Relaxed surfaces of SiC (R3m)

Miller indices refer to the conventional cell with roughly a = 3.1 Å, c = 30.2 Å. A slab's termination, or an adsorbate's site, needn't be the most stable one. Unless it was free, the lattice is the bulk crystal's, which may come from another functional.

A (01-12) slab (16 C and 16 Si atoms), relaxed in r2SCAN with the first 16 atoms held:
32
Lattice="3.0776 0 0 0 10.2334 0 0 0 23.2365" pbc="T T F"
Si 1.539 6.978 9.485
C 1.539 8.844 9.814
Si 0 4.342 9.922
C 0 6.203 10.25
Si 1.539 1.711 10.36
C 1.539 3.572 10.688
Si 0 9.309 10.798
C 0 0.942 11.127
Si 0 6.516 12.11
C 0 8.381 12.439
Si 1.539 3.88 12.547
C 1.539 5.74 12.875
Si 0 1.248 12.985
C 0 3.109 13.313
Si 1.539 8.847 13.423
C 1.539 0.479 13.752
Si 1.539 4.758 7.077
Si 0 7.518 7.115
C 0 9.242 7.27
C 1.539 6.615 7.55
Si 0 2.248 8.031
C 0 4.03 7.999
Si 1.539 9.72 8.107
C 1.539 1.375 8.435
Si 1.539 5.991 14.807
C 1.539 7.855 15.081
Si 0 3.442 15.258
C 0 5.248 15.401
Si 1.539 0.751 15.723
C 1.539 2.584 15.733
Si 0 8.523 15.839
C 0 10.189 16.274

A (11-20) slab (28 C and 28 Si atoms), relaxed in r2SCAN:
56
Lattice="5.3306 0 0 1.7769 10.078 0 0 0 22.9529" pbc="T T F"
C 1.756 6.878 6.843
C 5.276 1.829 6.923
C 3.537 4.384 6.861
C 5.337 9.362 6.899
Si 5.133 0.091 7.079
Si 3.71 2.643 7.087
Si 1.954 5.144 7.095
Si 5.502 7.632 7.091
Si 4.439 5.029 8.341
Si 2.648 7.546 8.326
Si 4.427 10.055 8.348
C 2.639 1.867 8.376
Si 0.884 2.501 8.363
C 0.868 4.379 8.377
C 4.41 6.904 8.388
C 2.665 9.432 8.383
Si 5.311 0 9.946
C 5.331 1.895 9.94
Si 3.555 2.523 9.947
C 3.558 4.412 9.93
Si 1.779 5.04 9.946
C 1.772 6.93 9.927
Si 5.321 7.556 9.946
C 5.307 9.451 9.936
C 2.654 1.891 11.476
Si 0.878 2.515 11.476
C 0.88 4.405 11.476
Si 4.431 5.031 11.476
C 4.426 6.919 11.476
Si 2.647 7.549 11.476
C 2.654 9.444 11.476
Si 4.431 10.072 11.476
Si 5.311 0 13.007
C 5.331 1.895 13.013
Si 3.555 2.523 13.005
C 3.558 4.412 13.023
Si 1.779 5.04 13.007
C 1.772 6.93 13.026
Si 5.321 7.556 13.007
C 5.307 9.451 13.017
C 2.639 1.867 14.577
Si 0.884 2.501 14.59
C 0.868 4.379 14.576
Si 4.439 5.029 14.612
C 4.41 6.904 14.564
Si 2.648 7.546 14.627
C 2.665 9.432 14.57
Si 4.427 10.055 14.605
Si 5.133 0.091 15.874
Si 3.71 2.643 15.866
Si 1.954 5.144 15.858
Si 5.502 7.632 15.862
C 5.276 1.829 16.03
C 3.537 4.384 16.092
C 1.756 6.878 16.11
C 5.337 9.362 16.054

A (10-11) slab (32 C and 32 Si atoms), relaxed in r2SCAN with the first 28 atoms held:
64
Lattice="6.1553 0 0 -1.5388 10.1171 0 0 0 23.4001" pbc="T T F"
Si 0 2.667 9.681
Si 3.078 2.667 9.681
C 1.539 9.648 9.957
C 4.616 9.648 9.957
Si 1.539 7.761 10.124
Si 4.616 7.761 10.124
C 1.539 2.123 10.621
C 4.616 2.123 10.621
Si 1.539 0.236 10.787
Si 4.616 0.236 10.787
C 0 7.211 11.064
C 3.078 7.211 11.064
Si 0 5.329 11.23
Si 3.078 5.329 11.23
C 1.539 4.783 12.17
C 4.616 4.783 12.17
Si 1.539 2.901 12.336
Si 4.616 2.901 12.336
C 0 9.882 12.612
C 3.078 9.882 12.612
Si 0 7.995 12.779
Si 3.078 7.995 12.779
C 0 2.357 13.276
C 3.078 2.357 13.276
Si 0 0.47 13.442
Si 3.078 0.47 13.442
C 1.539 7.445 13.719
C 4.616 7.445 13.719
C 2.324 4.194 7.029
C 3.832 4.194 7.029
Si 1.639 2.561 7.278
Si 4.516 2.56 7.282
C -0.012 9.328 7.398
C 3.089 9.336 7.396
Si -0.011 7.634 7.694
Si 3.088 7.641 7.681
C 0.001 1.918 7.874
C 3.076 1.692 7.954
Si 4.618 10.083 8.039
Si 1.537 9.992 8.077
C 1.542 6.91 8.363
C 4.613 6.894 8.373
Si 1.615 5.041 8.529
Si 4.539 5.032 8.535
C 0.002 4.533 9.424
C 3.074 4.553 9.598
Si 1.535 5.566 13.867
Si 4.619 5.565 13.891
C -0.027 4.965 14.828
C 3.103 4.962 14.82
Si -0.003 3.099 15.054
Si 3.081 3.096 15.055
C 4.618 10.049 15.317
C 1.538 10.073 15.318
Si 4.618 8.158 15.494
Si 1.538 8.21 15.552
C 1.537 2.524 15.841
C 4.618 2.518 15.844
Si 1.533 0.797 15.858
Si 4.622 0.792 15.853
Si 0.382 5.932 16.34
Si 2.697 5.931 16.335
C -0.017 7.631 16.336
C 3.096 7.631 16.332

A (10-14) slab (20 C and 20 Si atoms), relaxed in r2SCAN with the first 16 atoms held:
40
Lattice="3.0776 0 0 0 10.6862 0 0 0 26.4991" pbc="T T F"
Si 0 0.002 11.049
Si 1.539 8.012 11.051
C 0 4.75 11.259
Si 0 2.968 11.887
C 0 7.713 12.098
Si 0 5.931 12.727
C 1.539 2.674 12.933
C 0 10.685 12.934
Si 1.539 0.888 13.563
Si 0 8.899 13.564
C 1.539 5.636 13.773
Si 1.539 3.855 14.401
C 1.539 8.599 14.612
Si 1.539 6.817 15.24
C 1.539 0.885 15.448
C 0 3.561 15.447
Si 0 1.779 7.266
Si 0 4.218 7.669
C 1.539 0.934 7.863
C 0 8.891 8.006
Si 1.539 9.746 8.444
Si 0 7.23 8.597
C 1.539 3.846 8.786
Si 1.539 2.123 9.451
C 1.539 6.786 9.566
Si 1.539 5.038 10.212
C 0 1.777 10.442
C 1.539 9.819 10.416
Si 1.539 9.797 15.999
Si 0 1.77 16.062
C 0 6.516 16.367
C 0 9.511 16.943
Si 0 4.712 17
Si 0 7.807 17.769
C 1.539 4.251 17.882
C 0 1.591 18.146
Si 1.539 2.593 18.379
Si 0 10.404 18.584
C 1.539 8.234 18.742
C 1.539 9.55 19.17

A (0001) slab (8 C and 8 Si atoms), relaxed in r2SCAN with the first 8 atoms held:
16
Lattice="3.0776 0 0 -1.5388 2.6653 0 0 0 31.9818" pbc="T T F"
C 0 0 11.898
Si 1.539 0.888 12.524
C 1.539 0.888 14.413
Si 0 1.777 15.044
C 0 1.777 16.938
Si 1.539 0.888 17.568
C 1.539 0.888 19.462
Si 0 1.777 20.087
C 0 0 7.078
Si 0 1.777 7.43
C 0 1.777 9.429
Si 0 0 9.988
C 0 1.777 21.989
Si 0 0 22.602
C 0 0 24.525
Si 1.539 0.888 25.048

A (0 1 -1 17) slab (56 C and 56 Si atoms), relaxed in r2SCAN with the first 48 atoms held:
112
Lattice="6.1553 0 0 1.5388 18.1571 0 0 0 23.0587" pbc="T T F"
Si 1.539 13.724 9.819
Si 4.616 13.724 9.819
C 3.078 16.992 9.915
C 6.155 16.992 9.915
Si 1.539 18.078 9.942
Si 4.616 18.078 9.942
C 1.539 3.187 10.034
C 4.616 3.187 10.034
Si 3.078 4.273 10.061
Si 6.155 4.273 10.061
C 1.539 7.539 10.154
C 4.616 7.539 10.154
Si 3.078 8.628 10.185
Si 6.155 8.628 10.185
C 1.539 11.896 10.281
C 4.616 11.896 10.281
Si 3.078 11.507 11.298
Si 6.155 11.507 11.298
C 1.539 14.775 11.394
C 4.616 14.775 11.394
Si 3.078 15.861 11.421
Si 6.155 15.861 11.421
C 3.078 0.97 11.513
C 6.155 0.97 11.513
Si 1.539 2.056 11.541
Si 4.616 2.056 11.541
C 3.078 5.322 11.633
C 6.155 5.322 11.633
Si 1.539 6.411 11.664
Si 4.616 6.411 11.664
C 3.078 9.679 11.761
C 6.155 9.679 11.761
Si 1.539 9.29 12.777
Si 4.616 9.29 12.777
C 3.078 12.558 12.874
C 6.155 12.558 12.874
Si 1.539 13.644 12.9
Si 4.616 13.644 12.9
C 3.078 16.91 12.993
C 6.155 16.91 12.993
Si 1.539 17.996 13.02
Si 4.616 17.996 13.02
C 1.539 3.105 13.112
C 4.616 3.105 13.112
Si 3.078 4.194 13.144
Si 6.155 4.194 13.144
C 1.539 7.462 13.24
C 4.616 7.462 13.24
C 1.539 3.336 6.964
C 4.617 3.331 6.953
C 1.539 7.663 7.08
C 4.617 7.663 7.081
Si 1.925 18.044 7.077
Si 4.231 18.044 7.076
Si 3.082 4.169 7.211
Si 6.151 4.169 7.213
C 1.535 12.014 7.208
C 4.62 12.014 7.208
Si 3.078 8.502 7.334
Si 6.155 8.502 7.334
C 1.519 16.369 7.369
C 4.635 16.368 7.368
Si 3.078 12.843 7.477
Si 6.155 12.858 7.484
Si 3.077 15.916 8.243
Si 6.155 15.973 8.288
C 3.085 1.102 8.422
C 6.149 1.103 8.425
Si 1.539 2.194 8.41
Si 4.617 2.163 8.384
C 3.077 5.446 8.539
C 6.156 5.447 8.542
Si 1.539 6.514 8.528
Si 4.616 6.513 8.529
C 3.078 9.791 8.655
C 6.155 9.789 8.655
Si 1.538 10.861 8.656
Si 4.617 10.861 8.656
C 3.078 14.126 8.801
C 6.155 14.149 8.802
Si 6.156 7.064 14.326
Si 3.078 7.163 14.279
C 1.535 10.394 14.348
C 4.618 10.39 14.351
Si 3.077 11.446 14.43
Si 6.153 11.449 14.425
C 1.538 14.724 14.495
C 4.615 14.728 14.494
C 3.085 0.841 14.567
Si 3.073 15.783 14.55
Si 6.157 15.783 14.551
C 6.153 1.01 14.737
Si 1.615 1.961 14.661
Si 4.543 1.988 14.655
C 3.112 5.406 14.674
C 6.151 5.169 14.803
Si 1.647 4.731 15.456
Si 1.532 9.023 15.564
Si 4.619 9.02 15.573
Si 1.538 13.363 15.739
Si 4.615 13.365 15.738
Si 4.529 4.901 15.844
C 3.073 8.217 15.787
C 6.155 8.189 15.777
Si 4.614 17.674 15.839
C 2.349 3.12 15.945
C 3.769 3.199 15.875
C 3.077 12.516 15.944
C 6.154 12.516 15.943
Si 1.535 17.707 15.879
C 3.069 16.856 16.069
C 6.157 16.853 16.072

A (0 1 -1 11) slab (48 C and 48 Si atoms), relaxed in r2SCAN with the first 36 atoms held:
96
Lattice="6.1553 0 0 1.5388 14.0383 0 0 0 25.087" pbc="T T F"
C 1.539 7.977 10.573
C 4.616 7.977 10.573
Si 3.078 1.713 10.687
Si 6.155 1.713 10.687
C 1.539 0.642 10.886
C 4.616 0.642 10.886
Si 3.078 4.762 11.168
Si 6.155 4.762 11.168
Si 1.539 11.469 11.484
Si 4.616 11.469 11.484
C 3.078 10.401 11.686
C 6.155 10.401 11.686
C 3.078 3.073 12.005
C 6.155 3.073 12.005
Si 1.539 7.189 12.284
Si 4.616 7.189 12.284
C 3.078 6.122 12.487
C 6.155 6.122 12.487
Si 3.078 13.896 12.6
Si 6.155 13.896 12.6
C 1.539 12.825 12.799
C 4.616 12.825 12.799
Si 1.539 2.907 13.081
Si 4.616 2.907 13.081
Si 3.078 9.613 13.397
Si 6.155 9.613 13.397
C 1.539 8.545 13.599
C 4.616 8.545 13.599
C 1.539 1.218 13.919
C 4.616 1.218 13.919
Si 3.078 5.334 14.197
Si 6.155 5.334 14.197
C 1.539 4.267 14.4
C 4.616 4.267 14.4
Si 1.539 12.041 14.514
Si 4.616 12.041 14.514
C 1.539 4.4 7.064
C 4.616 4.4 7.063
Si 3.078 5.267 7.167
Si 6.155 5.267 7.167
Si 3.078 8.485 7.166
Si 6.155 8.484 7.166
C 1.539 0.093 7.848
C 4.617 0.093 7.848
Si 3.078 0.974 7.924
Si 6.155 0.974 7.924
C 3.077 6.833 8.15
C 6.155 6.832 8.151
C 3.078 9.843 8.598
C 6.155 9.843 8.598
Si 1.539 3.566 8.72
Si 4.616 3.566 8.72
Si 1.539 10.799 8.714
Si 4.616 10.8 8.71
C 3.078 2.516 8.936
C 6.155 2.517 8.936
Si 1.539 6.628 9.238
Si 4.616 6.629 9.238
Si 3.078 13.348 9.518
Si 6.155 13.348 9.518
C 1.539 12.279 9.759
C 4.616 12.278 9.756
C 1.539 4.924 10.083
C 4.616 4.924 10.082
Si 3.078 9.034 10.404
Si 6.155 9.034 10.404
C 3.082 10.984 14.694
C 6.151 10.984 14.694
Si 6.156 1.028 15.013
Si 3.077 1.104 14.962
Si 4.616 7.712 15.316
Si 1.539 7.814 15.379
C 3.058 6.708 15.502
C 6.175 6.709 15.501
C 4.617 13.506 15.744
C 1.539 13.333 15.913
Si 1.536 3.509 16.171
Si 4.619 3.505 16.171
C 6.156 2.443 16.312
C 3.077 2.47 16.307
C 4.617 9.004 16.497
Si 3.171 10.081 16.472
Si 6.062 10.082 16.472
C 1.539 9.243 16.564
Si 3.17 13.233 16.949
Si 6.063 13.233 16.948
Si 3.075 5.663 17.016
Si 6.158 5.669 17.018
C 1.537 4.879 17.413
C 4.618 4.883 17.396
C 3.933 11.548 17.409
C 5.3 11.548 17.409
Si 6.156 1.312 17.769
Si 3.077 1.359 17.778
C 1.548 0.584 18.154
C 4.608 0.585 18.154

A (01-15) slab (20 C and 20 Si atoms), relaxed in r2SCAN with the first 14 atoms held:
40
Lattice="3.0776 0 0 1.5388 11.0136 0 0 0 25.7114" pbc="T T F"
Si 1.539 6.715 11.535
Si 3.078 9.379 11.738
Si 3.078 1.025 11.939
Si 1.539 3.689 12.143
C 1.539 8.448 12.299
C 1.539 0.094 12.5
C 3.078 2.753 12.701
C 1.539 5.422 12.907
Si 3.078 5.64 13.974
Si 1.539 8.303 14.177
Si 3.078 10.963 14.378
Si 3.078 2.614 14.582
C 3.078 7.373 14.738
C 1.539 10.032 14.939
Si 3.078 3.143 7.046
Si 1.539 0.429 7.187
C 1.539 10.647 7.431
C 1.539 2.248 7.512
Si 1.539 5.866 7.49
C 3.078 4.877 7.707
C 1.539 7.44 8.159
Si 3.078 7.802 9.063
Si 1.539 10.398 9.272
Si 1.539 2.089 9.51
Si 3.078 4.792 9.708
C 3.078 9.513 9.855
C 3.078 1.156 10.047
C 1.539 3.83 10.214
C 3.078 6.496 10.482
C 1.539 1.679 15.05
C 3.078 4.308 15.371
Si 1.539 4.611 16.449
Si 3.078 7.249 16.715
Si 1.539 1.422 16.836
C 1.539 6.32 17.026
Si 1.539 9.862 16.962
C 3.078 8.994 17.304
C 3.078 0.712 17.53
C 1.539 3.143 17.755
Si 3.078 2.443 18.444
